Relaxed crystal structures

ThSe2 (Pnma), relaxed in PBE:
{"group": "Pnma", "cell": {"a": 7.633, "b": 4.44, "c": 9.132}, "sites": [["Th", "4c", 0.2512, 0.25, 0.1216], ["Se", "4c", 0.0284, 0.25, 0.8362], ["Se", "4c", 0.1402, 0.25, 0.4298]]}

CaAgAs (Pnma), relaxed in PBE:
{"group": "Pnma", "cell": {"a": 7.33, "b": 4.317, "c": 8.29}, "sites": [["As", "4c", 0.2506, 0.25, 0.1246], ["Ca", "4c", 0.0328, 0.25, 0.8162], ["Ag", "4c", 0.1365, 0.25, 0.4415]]}
